Relaxed structures from a DFT study of anatase TiO2 with 1 Mg for Ti and 1 interstitial Mg in 16 formula units; lowest arrangement found, stress-free

They can include metastable forms, forms that only their symmetry keeps from distorting, and reference structures, such as a clean host or a free molecule. Many lattices were held, and may come from another functional. Learned potentials proposed many of the starting structures, and made any amorphous part.

A crystal, started in the anatase structure (Mg2Ti15O32), loosely relaxed in PBEsol with the lattice free:
{"group": "Pmm2", "cell": {"a": 7.588, "b": 7.688, "c": 9.46}, "sites": [["Mg", "1a", 0, 0, 0.754], ["Mg", "1b", 0, 0.5, 0.3029], ["O", "1a", 0, 0, 0.5332], ["O", "1a", 0, 0, 0.9751], ["O", "1b", 0, 0.5, 0.5189], ["O", "1b", 0, 0.5, 0.9572], ["O", "1c", 0.5, 0, 0.5428], ["O", "1c", 0.5, 0, 0.9652], ["O", "1d", 0.5, 0.5, 0.544], ["O", "1d", 0.5, 0.5, 0.9622], ["O", "2e", 0.2564, 0, 0.7962], ["O", "2e", 0.2564, 0, 0.2135], ["O", "2f", 0.2337, 0.5, 0.213], ["O", "2f", 0.2513, 0.5, 0.7932], ["O", "2g", 0, 0.2482, 0.2884], ["O", "2g", 0, 0.2614, 0.7042], ["O", "2h", 0.5, 0.2508, 0.7101], ["O", "2h", 0.5, 0.2583, 0.2897], ["O", "4i", 0.252, 0.2477, 0.4577], ["O", "4i", 0.2537, 0.2515, 0.0434], ["Ti", "1b", 0, 0.5, 0.7481], ["Ti", "1c", 0.5, 0, 0.7555], ["Ti", "1d", 0.5, 0.5, 0.7482], ["Ti", "2e", 0.2462, 0, 0.9925], ["Ti", "2f", 0.2516, 0.5, 0.9997], ["Ti", "2g", 0, 0.2376, 0.5105], ["Ti", "2h", 0.5, 0.2479, 0.5067], ["Ti", "4i", 0.2581, 0.2385, 0.2479]]}

A crystal, started in the anatase structure (2 Mg, 32 O and 15 Ti atoms), loosely relaxed in PBEsol with the lattice free:
49
Lattice="7.6729 -0.0016 0.0103 -0.0016 7.5978 -0.0068 0.0131 -0.0084 9.4513" pbc="T T T"
Ti 0.021 3.764 0
O 7.646 5.695 0.272
O 3.871 1.907 0.413
O 7.64 1.905 0.353
O 3.87 5.698 0.408
O 0.004 0.049 1.918
O 0.079 3.748 1.93
Mg 1.922 7.574 1.916
O 3.867 0.008 1.982
O 3.8 3.798 2.002
Ti 7.612 1.978 2.338
Ti 3.927 1.972 2.394
Mg 7.627 5.652 2.393
Ti 3.941 5.638 2.456
O 1.937 1.77 2.737
O 5.762 1.932 2.766
O 5.719 5.679 2.824
O 1.976 5.843 2.792
O 0.01 1.922 4.336
O 3.851 1.923 4.341
O 3.856 5.661 4.398
O 0.008 5.681 4.48
Ti 1.802 5.69 4.721
Ti 5.727 5.686 4.739
Ti 1.91 1.932 4.757
Ti 5.775 1.927 4.776
O 5.758 0.009 5.13
O 1.937 3.792 5.112
O 5.764 3.793 5.145
O 1.937 0.01 5.161
O 1.948 1.905 6.708
O 5.769 1.901 6.719
O 1.944 5.702 6.741
O 5.758 5.705 6.752
Ti 5.8 -0.005 7.053
Ti 1.945 3.815 7.114
Ti 5.815 3.818 7.132
Ti 1.933 7.588 7.082
O 0.025 3.783 7.445
O 0.035 0.012 7.454
O 3.843 0.01 7.484
O 3.86 3.797 7.486
O 5.766 0.007 9.039
O 1.948 3.785 9.054
O 5.771 3.786 9.068
O 1.952 -0.004 9.222
Ti 3.863 3.808 9.412
Ti 7.613 7.478 9.417
Ti 3.923 7.582 9.382

A crystal, started in the anatase structure (Mg2Ti15O32), loosely relaxed in PBEsol with the lattice free:
{"group": "Pm", "cell": {"a": 7.679, "b": 7.591, "c": 9.436, "beta": 90.02}, "sites": [["Mg", "1a", 0.74, 0, 0.4936], ["Mg", "1a", 0.9985, 0, 0.689], ["O", "1a", 0.0028, 0, 0.0413], ["O", "1a", 0.0056, 0, 0.4681], ["O", "1a", 0.2488, 0, 0.2859], ["O", "1a", 0.2515, 0, 0.7081], ["O", "1a", 0.4955, 0, 0.45], ["O", "1a", 0.4972, 0, 0.0372], ["O", "1a", 0.749, 0, 0.7177], ["O", "1a", 0.7511, 0, 0.2761], ["O", "1b", 0.0008, 0.5, 0.0397], ["O", "1b", 0.0026, 0.5, 0.4571], ["O", "1b", 0.2438, 0.5, 0.7113], ["O", "1b", 0.2514, 0.5, 0.2899], ["O", "1b", 0.5007, 0.5, 0.458], ["O", "1b", 0.5007, 0.5, 0.0415], ["O", "1b", 0.7514, 0.5, 0.2908], ["O", "1b", 0.7593, 0.5, 0.7212], ["O", "2c", 0.0014, 0.2504, 0.2092], ["O", "2c", 0.0015, 0.2317, 0.7878], ["O", "2c", 0.2505, 0.2545, 0.9583], ["O", "2c", 0.2541, 0.2516, 0.5423], ["O", "2c", 0.4996, 0.2536, 0.7913], ["O", "2c", 0.4997, 0.2509, 0.209], ["O", "2c", 0.7493, 0.26, 0.5486], ["O", "2c", 0.7503, 0.2522, 0.9624], ["Ti", "1a", 0.2641, 0, 0.486], ["Ti", "1a", 0.5059, 0, 0.2482], ["Ti", "1a", 0.9921, 0, 0.2587], ["Ti", "1b", 0.0007, 0.5, 0.2504], ["Ti", "1b", 0.2515, 0.5, 0.4944], ["Ti", "1b", 0.5033, 0.5, 0.2528], ["Ti", "1b", 0.7538, 0.5, 0.4993], ["Ti", "2c", 0.2594, 0.2573, 0.7531], ["Ti", "2c", 0.5022, 0.2506, 0.0037], ["Ti", "2c", 0.7407, 0.2555, 0.7486], ["Ti", "2c", 0.998, 0.2484, 0.0026]]}

A crystal, started in the anatase structure (Mg2Ti15O32), loosely relaxed in PBEsol with the lattice free:
{"group": "Pm", "cell": {"a": 7.6, "b": 7.671, "c": 9.466, "beta": 90.1}, "sites": [["Mg", "1b", 0.2521, 0.5, 0.501], ["Mg", "1b", 0.9988, 0.5, 0.797], ["O", "1a", 0.2494, 0, 0.2905], ["O", "1a", 0.251, 0, 0.7174], ["O", "1a", 0.5009, 0, 0.4568], ["O", "1a", 0.5015, 0, 0.0419], ["O", "1a", 0.7461, 0, 0.7087], ["O", "1a", 0.7499, 0, 0.29], ["O", "1a", 0.9981, 0, 0.044], ["O", "1a", 0.9991, 0, 0.4581], ["O", "1b", 0.2361, 0.5, 0.7231], ["O", "1b", 0.2498, 0.5, 0.276], ["O", "1b", 0.5026, 0.5, 0.0384], ["O", "1b", 0.5069, 0.5, 0.454], ["O", "1b", 0.7499, 0.5, 0.2858], ["O", "1b", 0.7639, 0.5, 0.7117], ["O", "1b", 0.9944, 0.5, 0.4538], ["O", "1b", 0.9983, 0.5, 0.0177], ["O", "2c", 0.2504, 0.2446, 0.9621], ["O", "2c", 0.2542, 0.2401, 0.5469], ["O", "2c", 0.5001, 0.2543, 0.7899], ["O", "2c", 0.5009, 0.2491, 0.2085], ["O", "2c", 0.7472, 0.2484, 0.542], ["O", "2c", 0.7495, 0.2453, 0.9567], ["O", "2c", 0.9989, 0.251, 0.2086], ["O", "2c", 0.9991, 0.2472, 0.7909], ["Ti", "1a", 0.0007, 0, 0.2541], ["Ti", "1a", 0.2517, 0, 0.5006], ["Ti", "1a", 0.4984, 0, 0.2459], ["Ti", "1a", 0.7467, 0, 0.4954], ["Ti", "1b", 0.0042, 0.5, 0.2598], ["Ti", "1b", 0.4936, 0.5, 0.2528], ["Ti", "1b", 0.745, 0.5, 0.4925], ["Ti", "2c", 0.0044, 0.2432, 0.0079], ["Ti", "2c", 0.2573, 0.2433, 0.7435], ["Ti", "2c", 0.4999, 0.2528, 0.0052], ["Ti", "2c", 0.7397, 0.2406, 0.7484]]}

A crystal, started in the anatase structure (Mg2Ti15O32), relaxed in PBEsol with the lattice free:
{"group": "Pmm2", "cell": {"a": 7.609, "b": 7.664, "c": 9.452}, "sites": [["Mg", "1c", 0.5, 0, 0.0002], ["Mg", "1c", 0.5, 0, 0.4643], ["O", "1a", 0, 0, 0.2078], ["O", "1a", 0, 0, 0.7829], ["O", "1b", 0, 0.5, 0.2085], ["O", "1b", 0, 0.5, 0.794], ["O", "1c", 0.5, 0, 0.2447], ["O", "1c", 0.5, 0, 0.7699], ["O", "1d", 0.5, 0.5, 0.2171], ["O", "1d", 0.5, 0.5, 0.7943], ["O", "2e", 0.2438, 0, 0.9527], ["O", "2e", 0.2581, 0, 0.5338], ["O", "2f", 0.2463, 0.5, 0.5418], ["O", "2f", 0.2499, 0.5, 0.9614], ["O", "2g", 0, 0.2478, 0.4615], ["O", "2g", 0, 0.2502, 0.041], ["O", "2h", 0.5, 0.253, 0.4662], ["O", "2h", 0.5, 0.2557, 0.0484], ["O", "4i", 0.2459, 0.2526, 0.7087], ["O", "4i", 0.2479, 0.2548, 0.2938], ["Ti", "1a", 0, 0, 0.9937], ["Ti", "1b", 0, 0.5, 0.0037], ["Ti", "1d", 0.5, 0.5, 0.0046], ["Ti", "2e", 0.2526, 0, 0.7558], ["Ti", "2f", 0.2498, 0.5, 0.756], ["Ti", "2g", 0, 0.2473, 0.2452], ["Ti", "2h", 0.5, 0.2542, 0.2428], ["Ti", "4i", 0.2413, 0.2593, 0.503]]}

A crystal, started in the anatase structure (Mg2Ti15O32), relaxed in r2SCAN+rVV10 with the lattice free:
{"group": "Pmm2", "cell": {"a": 7.615, "b": 7.669, "c": 9.429}, "sites": [["Mg", "1c", 0.5, 0, 0.0002], ["Mg", "1c", 0.5, 0, 0.4642], ["O", "1a", 0, 0, 0.2085], ["O", "1a", 0, 0, 0.7832], ["O", "1b", 0, 0.5, 0.209], ["O", "1b", 0, 0.5, 0.7934], ["O", "1c", 0.5, 0, 0.245], ["O", "1c", 0.5, 0, 0.7708], ["O", "1d", 0.5, 0.5, 0.2167], ["O", "1d", 0.5, 0.5, 0.7934], ["O", "2e", 0.2443, 0, 0.9538], ["O", "2e", 0.2593, 0, 0.5335], ["O", "2f", 0.2461, 0.5, 0.5413], ["O", "2f", 0.2498, 0.5, 0.9617], ["O", "2g", 0, 0.247, 0.4621], ["O", "2g", 0, 0.2503, 0.0407], ["O", "2h", 0.5, 0.252, 0.4665], ["O", "2h", 0.5, 0.2552, 0.0475], ["O", "4i", 0.2459, 0.2525, 0.7091], ["O", "4i", 0.248, 0.2551, 0.2932], ["Ti", "1a", 0, 0, 0.9939], ["Ti", "1b", 0, 0.5, 0.0037], ["Ti", "1d", 0.5, 0.5, 0.0042], ["Ti", "2e", 0.253, 0, 0.7566], ["Ti", "2f", 0.2498, 0.5, 0.7559], ["Ti", "2g", 0, 0.2473, 0.2453], ["Ti", "2h", 0.5, 0.2541, 0.2422], ["Ti", "4i", 0.2414, 0.2592, 0.5029]]}

A crystal, started in the anatase structure (Mg2Ti15O32), relaxed in LDA with the lattice free:
{"group": "Pmm2", "cell": {"a": 7.552, "b": 7.605, "c": 9.353}, "sites": [["Mg", "1c", 0.5, 0, 0.0001], ["Mg", "1c", 0.5, 0, 0.4646], ["O", "1a", 0, 0, 0.2085], ["O", "1a", 0, 0, 0.7829], ["O", "1b", 0, 0.5, 0.2095], ["O", "1b", 0, 0.5, 0.7933], ["O", "1c", 0.5, 0, 0.245], ["O", "1c", 0.5, 0, 0.7697], ["O", "1d", 0.5, 0.5, 0.2171], ["O", "1d", 0.5, 0.5, 0.7933], ["O", "2e", 0.2443, 0, 0.954], ["O", "2e", 0.2583, 0, 0.5335], ["O", "2f", 0.2465, 0.5, 0.5415], ["O", "2f", 0.2499, 0.5, 0.962], ["O", "2g", 0, 0.2473, 0.4617], ["O", "2g", 0, 0.2503, 0.0404], ["O", "2h", 0.5, 0.2528, 0.4665], ["O", "2h", 0.5, 0.2552, 0.0471], ["O", "4i", 0.2456, 0.2523, 0.7094], ["O", "4i", 0.2482, 0.255, 0.2932], ["Ti", "1a", 0, 0, 0.9945], ["Ti", "1b", 0, 0.5, 0.0034], ["Ti", "1d", 0.5, 0.5, 0.0042], ["Ti", "2e", 0.2524, 0, 0.7562], ["Ti", "2f", 0.2498, 0.5, 0.7558], ["Ti", "2g", 0, 0.2477, 0.2454], ["Ti", "2h", 0.5, 0.2541, 0.2425], ["Ti", "4i", 0.2416, 0.259, 0.503]]}
